Relaxed surfaces of CuRhTe4 (P21/c)

Miller indices refer to the conventional cell with roughly a = 6.5 Å, b = 6.5 Å, c = 6.5 Å, beta = 90.0°. A slab's termination, or an adsorbate's site, needn't be the most stable one. Unless it was free, the lattice is the bulk crystal's, which may come from another functional.

A (100) slab (4 Cu, 4 Rh and 16 Te atoms), relaxed in r2SCAN:
24
Lattice="6.5366 0 0 0 6.5449 0 0 0 27.5966" pbc="T T F"
Te 2.143 0.683 7.877
Te 6.534 2.627 7.918
Cu 4.386 1.557 8.561
Te 2.393 4.332 9.677
Te 5.572 5.834 9.665
Rh 3.138 0.179 10.504
Rh 0.003 3.426 10.481
Te 4.073 2.609 11.219
Te 0.746 1.01 11.29
Te 3.918 5.951 12.936
Te 0.651 4.231 12.958
Cu 6.378 0.209 13.738
Cu 3.083 3.482 13.859
Te 2.273 0.959 14.638
Te 5.543 2.678 14.66
Te 2.178 4.282 16.306
Te 5.388 5.882 16.378
Rh 2.921 0.154 17.116
Rh 6.322 3.451 17.092
Te 0.531 1.06 17.92
Te 3.888 2.562 17.932
Cu 5.074 4.829 19.036
Te 0.781 3.955 19.719
Te 2.926 5.9 19.678

A (100) slab (4 Cu, 4 Rh and 16 Te atoms), relaxed in r2SCAN with the first 12 atoms held:
24
Lattice="6.5366 0 0 0 6.5449 0 0 0 25.9256" pbc="T T F"
Te 2.157 4.136 10.548
Te 5.425 5.681 10.548
Rh 3.01 0 11.338
Rh 6.278 3.272 11.338
Te 0.595 0.864 12.127
Te 3.863 2.409 12.127
Te 0.477 4.06 13.798
Te 3.745 5.758 13.798
Cu 6.192 0 14.652
Cu 2.924 3.272 14.652
Te 2.102 0.787 15.506
Te 5.371 2.485 15.506
Te 0.723 4.06 7.145
Te 3.991 5.757 7.145
Cu 3.107 3.46 8.197
Cu 6.376 6.358 8.197
Te 2.352 0.79 8.745
Te 5.62 2.482 8.745
Te 1.967 4.131 17.422
Te 5.235 5.687 17.422
Rh 2.788 0.07 17.892
Rh 6.056 3.203 17.892
Te 0.47 0.909 18.799
Te 3.739 2.364 18.799

A (010) slab (4 Cu, 4 Rh and 16 Te atoms), relaxed in r2SCAN:
24
Lattice="6.5366 0 0 -0.1722 6.6283 0 0 0 25.8851" pbc="T T F"
Te 2.389 1.009 7.164
Te 0.75 4.102 7.16
Rh 3.084 3.342 8.2
Cu 0.048 6.469 8.158
Te 3.905 5.829 8.557
Te 5.579 2.563 8.812
Te 2.313 2.505 10.484
Te 0.649 5.772 10.574
Cu 3.135 6.561 11.227
Rh 6.44 3.311 11.295
Te 5.71 0.848 12.091
Te 4.012 4.087 12.14
Te 0.743 4.087 13.746
Te 2.442 0.848 13.794
Rh 3.172 3.311 14.59
Cu -0.133 6.561 14.658
Te 3.917 5.772 15.311
Te 5.582 2.505 15.401
Te 2.311 2.563 17.073
Te 0.636 5.829 17.328
Rh 6.353 3.342 17.685
Cu 3.316 6.469 17.727
Te 5.657 1.009 18.721
Te 4.018 4.102 18.725

A (001) slab (4 Cu, 4 Rh and 16 Te atoms), relaxed in r2SCAN:
24
Lattice="6.5449 0 0 0 6.6305 0 0 0 25.8886" pbc="T T F"
Te 0.973 4.291 7.143
Te 4.165 5.932 7.228
Rh 3.291 3.61 8.195
Cu 0.033 6.539 8.197
Te 2.483 1.081 8.639
Te 5.741 2.786 8.779
Te 2.379 4.352 10.471
Te 5.727 6.034 10.578
Cu 3.164 0.29 11.208
Rh 6.508 3.587 11.302
Te 0.728 1.144 12.125
Te 4.076 2.808 12.158
Te 0.803 4.416 13.731
Te 4 6.081 13.763
Rh 3.235 3.638 14.587
Cu 6.436 0.304 14.68
Te 2.454 1.191 15.31
Te 5.652 2.873 15.417
Te 2.469 4.439 17.109
Te 5.755 6.144 17.25
Cu 3.306 0.685 17.691
Rh 0.019 3.615 17.694
Te 0.892 1.293 18.661
Te 4.245 2.934 18.746

A (20-1) slab (8 Cu, 8 Rh and 32 Te atoms), relaxed in r2SCAN:
48
Lattice="6.5449 0 0 0 14.5042 0 0 0 25.513" pbc="T T F"
Te 4.006 5.225 7.22
Te 2.383 8.967 7.319
Te 4.294 11.064 7.683
Te 2.205 0.659 7.828
Cu 3.127 3 8.01
Rh 0.091 10.058 7.969
Te 5.736 3.067 8.348
Te 0.889 5.988 8.698
Rh 3.271 7.081 9.088
Cu 0.085 0.155 9.274
Te 5.719 8.133 9.283
Te 0.892 12.083 9.274
Te 4.038 14.385 9.879
Cu 3.429 11.749 10.14
Te 2.39 3.296 10.421
Rh 6.506 4.329 10.618
Te 2.495 8.995 10.796
Te 4.116 5.469 10.99
Te 5.786 11.361 11.483
Te 0.833 0.403 11.782
Cu 6.521 8.7 11.859
Rh 3.276 1.438 12.051
Te 5.662 2.568 12.41
Te 0.762 6.08 12.465
Te 4.035 8.393 13.048
Te 2.39 11.905 13.103
Rh 0.003 13.035 13.462
Cu 3.249 5.773 13.654
Te 4.106 14.07 13.731
Te 2.514 3.112 14.03
Te 0.844 9.004 14.523
Te 5.767 5.478 14.717
Rh 3.233 10.143 14.895
Te 5.662 11.177 15.092
Cu 0.157 2.724 15.373
Te 0.766 0.088 15.634
Te 4.164 2.39 16.239
Te 2.447 6.34 16.23
Cu 3.357 14.318 16.239
Rh 6.544 7.392 16.425
Te 4.162 8.485 16.815
Te 2.464 11.406 17.165
Rh 3.363 4.415 17.544
Cu 6.4 11.473 17.503
Te 5.477 13.814 17.685
Te 1.022 3.409 17.83
Te 5.656 5.506 18.194
Te 0.733 9.248 18.293
